Relaxed structures from a DFT study of P on C's site next to interstitial O in SiC (P63mc)

They can include metastable forms and reference structures, such as a clean host or a free molecule. Learned potentials proposed many of the starting structures, and made any amorphous part.

A periodic cell (C79OPSi80, charge -1), relaxed in HSE06:
161
Lattice="-6.1457 10.6446 0 7.6821 -2.6612 -10.0564 -12.2914 -5.3223 0" pbc="T T T"
Si 1.528 -2.659 -10.054
Si -6.147 -0.004 -10.055
Si -3.07 -0.003 -10.053
Si -0.002 0 -10.055
Si -4.607 2.659 -10.055
Si 1.541 2.662 -10.053
Si -0.004 -5.316 -10.049
Si -7.677 -2.666 -10.048
Si -1.545 -2.657 -10.037
C -6.266 -5.358 -8.251
C -4.613 -2.492 -8.287
C -2.956 -5.351 -8.242
C -7.671 -2.677 -8.173
C -1.55 -2.652 -8.164
C 1.51 -2.66 -8.171
C 4.542 -2.685 -8.176
C -9.192 -0.046 -8.169
C -6.157 0.021 -8.17
C -3.058 0.027 -8.17
C -0.007 0.005 -8.171
C 3.045 -0.002 -8.173
C -7.624 2.65 -8.17
P -10.754 2.7 -8.175
C -4.589 2.663 -8.171
C -1.533 2.652 -8.175
C 1.539 2.661 -8.169
C -6.124 5.324 -8.165
C -3.075 5.313 -8.17
C -0.022 5.277 -8.174
Si 4.578 -0.897 -7.559
Si -4.607 -0.844 -7.571
Si -6.066 -3.559 -7.524
Si -3.159 -3.548 -7.521
Si -0.031 -3.541 -7.541
Si -7.659 -0.934 -7.54
Si -1.542 -0.893 -7.543
Si 1.52 -0.885 -7.547
Si -9.025 1.66 -7.463
Si -6.11 1.774 -7.541
Si -3.06 1.776 -7.544
Si 0.004 1.772 -7.546
Si 3.089 1.776 -7.544
Si -7.657 4.431 -7.55
Si -4.607 4.434 -7.542
Si -1.553 4.404 -7.546
Si 1.54 4.427 -7.535
Si -0.195 6.984 -7.467
Si -3.123 7.087 -7.547
Si -4.611 -5.881 -7.445
O -4.614 -4.307 -6.978
C -7.686 -6.214 -5.659
C -4.614 -0.882 -5.666
C 1.535 -0.885 -5.656
C -3.075 1.775 -5.654
C -0.004 1.782 -5.655
C -4.611 4.434 -5.652
C -1.543 4.43 -5.656
C -3.076 7.094 -5.657
C -9.236 -3.543 -5.649
C -6.231 -3.5 -5.577
C -2.995 -3.495 -5.579
C -10.758 -0.879 -5.648
C -7.69 -0.884 -5.645
C -1.528 -0.872 -5.649
C -12.322 1.749 -5.611
C -9.192 1.756 -5.609
C -6.142 1.774 -5.648
C -10.758 4.398 -5.572
C -7.679 4.433 -5.648
C -6.134 7.101 -5.646
Si -6.155 -5.302 -5.012
Si -4.613 -2.666 -5.027
Si -7.72 -2.644 -4.988
Si -1.503 -2.638 -4.999
Si -9.212 -0.012 -5.009
Si -6.144 -0.006 -5.032
Si -3.081 -0.007 -5.046
Si 0.002 0.007 -5.041
Si 3.078 0.002 -5.044
Si -10.756 2.645 -5.014
Si -7.666 2.67 -5.01
Si -4.609 2.66 -5.031
Si -1.542 2.66 -5.038
Si 1.53 2.666 -5.036
Si -9.212 5.345 -5.011
Si -6.148 5.326 -5.032
Si -3.079 5.321 -5.036
Si -0.011 5.304 -5.008
Si -4.605 7.984 -5.039
Si -1.552 7.993 -5.017
C -9.209 -5.324 -3.161
C -10.757 -2.649 -3.155
C -3.086 -0.006 -3.162
C 0.004 0.001 -3.152
C -1.542 2.667 -3.16
C -3.076 5.323 -3.158
C -4.598 7.981 -3.155
C -7.703 -2.65 -3.109
C -4.612 -2.655 -3.13
C -12.295 -0.006 -3.134
C -9.219 -0.002 -3.137
C -6.151 -0.001 -3.143
C -10.756 2.649 -3.133
C -13.831 2.666 -3.141
C -7.679 2.664 -3.131
C -4.614 2.66 -3.148
C -12.299 5.323 -3.122
C -9.211 5.325 -3.123
C -6.144 5.324 -3.143
C -7.668 7.992 -3.121
Si -10.733 -4.424 -2.56
Si -1.559 0.891 -2.563
Si -7.683 -4.429 -2.504
Si -12.296 -1.779 -2.507
Si -9.223 -1.765 -2.496
Si -6.15 -1.774 -2.506
Si -3.072 -1.776 -2.517
Si -13.837 0.89 -2.522
Si -10.75 0.885 -2.51
Si -7.683 0.887 -2.508
Si -4.615 0.885 -2.518
Si -12.29 3.547 -2.508
Si -9.22 3.548 -2.509
Si -15.362 3.553 -2.517
Si -6.145 3.551 -2.509
Si -3.08 3.552 -2.525
Si -10.755 6.212 -2.511
Si -7.678 6.212 -2.507
Si -4.606 6.208 -2.517
Si -6.133 8.854 -2.538
C -10.725 -4.427 -0.687
C -13.845 0.896 -0.65
C -1.566 0.888 -0.691
C -6.136 8.841 -0.658
C -12.295 -1.773 -0.622
C -9.214 -1.761 -0.625
C -6.146 -1.772 -0.616
C -10.742 0.895 -0.642
C -7.684 0.889 -0.621
C -4.614 0.886 -0.625
C -12.291 3.546 -0.617
C -9.218 3.549 -0.622
C -15.363 3.551 -0.627
C -6.147 3.55 -0.621
C -3.086 3.553 -0.647
C -13.827 6.212 -0.613
C -10.753 6.209 -0.619
C -7.678 6.208 -0.617
C -4.607 6.208 -0.627
C -9.219 8.867 -0.623
Si 0.002 0.004 -0.263
Si -10.739 -2.659 -0.011
Si -12.294 0.035 -0.031
Si -3.082 -0.007 -0.01
Si -16.888 2.654 -0.003
Si -4.611 2.664 -0.001
Si -1.558 2.659 -0.02
Si -15.359 5.319 -0.004
Si -9.218 5.319 -0.002
Si -10.759 7.981 0
Si -7.686 7.979 -0.008

A periodic cell (C79OPSi80, charge -1), relaxed in DD-r2SCAN (15.1% exact exchange):
161
Lattice="-6.1389 10.6329 0 7.6736 -2.6582 -10.0476 -12.2778 -5.3164 0" pbc="T T T"
Si -0.003 -5.31 -10.039
Si -7.667 -2.663 -10.039
Si -1.542 -2.655 -10.027
Si 1.527 -2.657 -10.044
Si -6.14 -0.004 -10.045
Si -3.066 -0.003 -10.043
Si -0.001 -0.001 -10.045
Si -4.601 2.656 -10.044
Si 1.54 2.659 -10.043
Si -3.073 5.314 -10.046
C -4.606 -2.486 -8.281
C -6.261 -5.355 -8.244
C -2.949 -5.348 -8.236
C -7.662 -2.673 -8.165
C 1.51 -2.658 -8.163
C 4.538 -2.683 -8.168
C -1.547 -2.649 -8.156
C -9.181 -0.045 -8.161
C -6.149 0.021 -8.162
C -3.053 0.027 -8.162
C -0.007 0.004 -8.163
C 3.042 -0.003 -8.165
C -7.615 2.646 -8.162
C -1.531 2.649 -8.166
P -10.742 2.696 -8.167
C -4.584 2.659 -8.162
C 1.538 2.657 -8.161
C -6.117 5.318 -8.157
C -3.071 5.306 -8.162
C -0.022 5.271 -8.165
Si 4.573 -0.897 -7.552
Si -4.602 -0.844 -7.564
Si -6.057 -3.557 -7.517
Si -3.157 -3.547 -7.514
Si -0.03 -3.537 -7.534
Si -7.65 -0.933 -7.533
Si -1.54 -0.893 -7.536
Si 1.519 -0.884 -7.54
Si -9.016 1.659 -7.456
Si -6.103 1.771 -7.533
Si -3.056 1.773 -7.536
Si 0.004 1.77 -7.539
Si 3.086 1.773 -7.537
Si -7.648 4.425 -7.543
Si -4.601 4.428 -7.534
Si -1.55 4.399 -7.538
Si 1.539 4.421 -7.527
Si -0.193 6.977 -7.46
Si -3.118 7.079 -7.539
Si -4.605 -5.876 -7.439
O -4.608 -4.305 -6.985
C -7.678 -6.208 -5.653
C -4.608 -0.881 -5.66
C -3.073 7.086 -5.65
C -9.224 -3.54 -5.643
C -6.221 -3.498 -5.571
C -2.993 -3.493 -5.572
C -10.746 -0.879 -5.641
C -7.68 -0.884 -5.638
C -1.526 -0.872 -5.643
C 1.533 -0.885 -5.65
C -12.308 1.747 -5.606
C -9.181 1.753 -5.603
C -6.134 1.772 -5.642
C -3.07 1.773 -5.648
C -0.003 1.779 -5.649
C -10.745 4.394 -5.566
C -7.669 4.428 -5.642
C -4.605 4.428 -5.646
C -1.541 4.425 -5.65
C -6.128 7.093 -5.64
Si -6.148 -5.297 -5.004
Si -4.607 -2.662 -5.019
Si -7.709 -2.643 -4.983
Si -1.503 -2.637 -4.995
Si -9.201 -0.012 -5.003
Si -6.137 -0.006 -5.027
Si -3.077 -0.007 -5.04
Si 0.002 0.006 -5.036
Si 3.075 0.001 -5.039
Si -10.744 2.643 -5.008
Si -7.657 2.667 -5.004
Si -4.603 2.657 -5.025
Si -1.54 2.657 -5.032
Si 1.529 2.662 -5.031
Si -9.2 5.338 -5.004
Si -6.141 5.32 -5.026
Si -3.075 5.315 -5.03
Si -0.01 5.298 -5.002
Si -4.6 7.975 -5.033
Si -1.55 7.983 -5.012
C -9.198 -5.318 -3.157
C -10.745 -2.647 -3.151
C -3.081 -0.006 -3.158
C -1.54 2.664 -3.156
C -3.073 5.317 -3.154
C -4.593 7.972 -3.151
C -4.607 -2.652 -3.124
C -7.693 -2.648 -3.106
C -12.281 -0.006 -3.131
C -9.208 -0.002 -3.134
C -6.143 -0.001 -3.139
C 0.004 0.001 -3.15
C -10.744 2.646 -3.13
C -13.816 2.662 -3.137
C -7.67 2.66 -3.128
C -4.608 2.657 -3.144
C -12.285 5.317 -3.117
C -9.2 5.318 -3.118
C -6.137 5.318 -3.139
C -7.659 7.982 -3.119
Si -10.721 -4.42 -2.556
Si -1.556 0.89 -2.559
Si -7.674 -4.425 -2.501
Si -12.281 -1.777 -2.504
Si -9.212 -1.764 -2.494
Si -6.143 -1.772 -2.502
Si -3.068 -1.774 -2.513
Si -13.821 0.888 -2.518
Si -10.737 0.884 -2.506
Si -7.674 0.885 -2.504
Si -4.609 0.884 -2.515
Si -15.345 3.548 -2.514
Si -12.276 3.543 -2.504
Si -9.209 3.544 -2.505
Si -6.137 3.547 -2.506
Si -3.076 3.548 -2.521
Si -10.742 6.205 -2.506
Si -7.668 6.204 -2.504
Si -4.601 6.201 -2.514
Si -6.127 8.844 -2.535
C -10.713 -4.423 -0.686
C -1.563 0.886 -0.689
C -6.129 8.831 -0.657
C -12.28 -1.771 -0.621
C -9.203 -1.76 -0.625
C -6.138 -1.771 -0.614
C -13.829 0.895 -0.649
C -10.729 0.894 -0.641
C -7.675 0.888 -0.619
C -4.608 0.885 -0.623
C -15.346 3.546 -0.625
C -12.277 3.541 -0.616
C -9.207 3.545 -0.62
C -6.14 3.546 -0.62
C -3.082 3.549 -0.646
C -13.811 6.204 -0.612
C -10.741 6.201 -0.616
C -7.669 6.201 -0.616
C -4.602 6.201 -0.625
C -9.208 8.856 -0.621
Si 0.002 0.004 -0.26
Si -10.726 -2.657 -0.01
Si -12.279 0.036 -0.029
Si -3.078 -0.008 -0.009
Si -16.869 2.651 -0.002
Si -4.605 2.661 0
Si -1.557 2.655 -0.019
Si -15.341 5.313 -0.003
Si -9.207 5.313 -0.001
Si -7.677 7.97 -0.007

A periodic cell (C79OPSi80, charge -1), relaxed in r2SCAN:
161
Lattice="-6.1558 10.6621 0 7.6947 -2.6655 -10.0771 -12.3115 -5.3311 0" pbc="T T T"
Si -0.003 -5.325 -10.068
Si -7.689 -2.67 -10.068
Si -1.546 -2.662 -10.057
Si 1.531 -2.664 -10.073
Si -6.156 -0.004 -10.074
Si -3.074 -0.003 -10.072
Si -0.001 0 -10.074
Si -4.614 2.663 -10.073
Si 1.544 2.666 -10.073
Si -3.081 5.328 -10.075
C -6.279 -5.37 -8.269
C -2.957 -5.363 -8.261
C -4.619 -2.493 -8.305
C -7.684 -2.68 -8.189
C -1.55 -2.656 -8.181
C 1.514 -2.665 -8.188
C 4.55 -2.69 -8.192
C -9.206 -0.045 -8.185
C -6.166 0.021 -8.186
C -3.062 0.027 -8.186
C -0.007 0.005 -8.188
C 3.05 -0.002 -8.189
P -10.772 2.702 -8.191
C -7.636 2.653 -8.186
C -4.596 2.666 -8.186
C -1.536 2.657 -8.19
C 1.542 2.665 -8.186
C -6.133 5.333 -8.182
C -3.08 5.321 -8.186
C -0.022 5.286 -8.189
Si -0.029 -3.547 -7.556
Si -7.671 -0.935 -7.555
Si -1.544 -0.895 -7.558
Si 1.524 -0.886 -7.562
Si 4.586 -0.899 -7.574
Si -4.614 -0.846 -7.587
Si -6.121 1.775 -7.555
Si -3.065 1.778 -7.558
Si 0.004 1.775 -7.561
Si 3.094 1.778 -7.559
Si -7.669 4.437 -7.566
Si -4.614 4.44 -7.557
Si -1.555 4.411 -7.56
Si -3.126 7.098 -7.561
Si -4.618 -5.895 -7.462
Si -6.076 -3.566 -7.54
Si -3.163 -3.555 -7.537
Si -9.041 1.664 -7.478
Si 1.543 4.434 -7.549
Si -0.193 6.996 -7.482
O -4.62 -4.317 -7.006
C -7.699 -6.225 -5.67
C -9.25 -3.55 -5.66
C -10.775 -0.881 -5.658
C -7.701 -0.887 -5.655
C -4.621 -0.884 -5.677
C -1.531 -0.875 -5.66
C 1.538 -0.887 -5.667
C -6.151 1.776 -5.659
C -3.079 1.778 -5.664
C -0.003 1.784 -5.666
C -7.691 4.44 -5.66
C -4.618 4.44 -5.663
C -1.545 4.437 -5.666
C -6.145 7.112 -5.657
C -3.082 7.105 -5.667
C -6.238 -3.508 -5.587
C -3.001 -3.503 -5.589
C -12.342 1.752 -5.622
C -9.207 1.758 -5.62
C -10.775 4.407 -5.582
Si -3.086 -0.007 -5.055
Si 0.002 0.006 -5.051
Si 3.083 0.001 -5.053
Si -6.165 -5.312 -5.018
Si -7.73 -2.65 -4.997
Si -4.62 -2.669 -5.033
Si -1.507 -2.644 -5.009
Si -9.226 -0.012 -5.018
Si -6.153 -0.007 -5.041
Si -10.773 2.651 -5.022
Si -7.678 2.674 -5.019
Si -4.615 2.664 -5.04
Si -1.544 2.664 -5.046
Si 1.533 2.67 -5.045
Si -6.158 5.334 -5.041
Si -3.083 5.33 -5.044
Si -0.01 5.312 -5.017
Si -9.225 5.352 -5.018
Si -4.613 7.997 -5.048
Si -1.554 8.005 -5.027
C -9.224 -5.333 -3.166
C -10.774 -2.654 -3.16
C -3.09 -0.006 -3.168
C 0.004 0.001 -3.16
C -4.621 2.664 -3.153
C -1.544 2.671 -3.165
C -3.081 5.331 -3.163
C -4.606 7.994 -3.161
C -7.714 -2.656 -3.115
C -4.619 -2.66 -3.134
C -12.315 -0.006 -3.14
C -9.233 -0.003 -3.143
C -6.16 -0.001 -3.148
C -13.854 2.67 -3.147
C -10.773 2.653 -3.139
C -7.691 2.668 -3.138
C -12.318 5.331 -3.126
C -9.226 5.333 -3.128
C -6.154 5.333 -3.149
C -7.68 8.004 -3.128
Si -10.751 -4.432 -2.563
Si -1.56 0.892 -2.566
Si -7.695 -4.437 -2.508
Si -12.315 -1.782 -2.511
Si -9.237 -1.768 -2.501
Si -6.16 -1.777 -2.509
Si -3.077 -1.779 -2.52
Si -13.859 0.89 -2.525
Si -10.767 0.886 -2.514
Si -7.695 0.888 -2.512
Si -4.621 0.886 -2.522
Si -15.387 3.558 -2.521
Si -12.31 3.552 -2.512
Si -9.234 3.554 -2.513
Si -6.154 3.557 -2.513
Si -3.085 3.557 -2.528
Si -10.772 6.222 -2.514
Si -7.69 6.222 -2.511
Si -4.614 6.218 -2.521
Si -6.144 8.868 -2.542
C -10.743 -4.436 -0.688
C -13.867 0.897 -0.651
C -1.567 0.889 -0.691
C -6.146 8.856 -0.659
C -12.314 -1.776 -0.622
C -9.228 -1.764 -0.626
C -6.155 -1.775 -0.616
C -10.758 0.897 -0.643
C -7.696 0.89 -0.622
C -4.62 0.887 -0.625
C -15.388 3.556 -0.627
C -12.31 3.551 -0.617
C -9.232 3.554 -0.622
C -6.157 3.556 -0.622
C -3.09 3.559 -0.648
C -13.849 6.221 -0.614
C -10.771 6.219 -0.618
C -7.691 6.218 -0.618
C -4.614 6.218 -0.627
C -9.234 8.881 -0.623
Si 0.002 0.004 -0.259
Si -10.755 -2.664 -0.01
Si -12.313 0.036 -0.029
Si -3.086 -0.008 -0.009
Si -16.915 2.658 -0.002
Si -4.618 2.669 0.001
Si -1.561 2.663 -0.018
Si -15.384 5.327 -0.003
Si -9.232 5.327 0
Si -7.698 7.992 -0.006
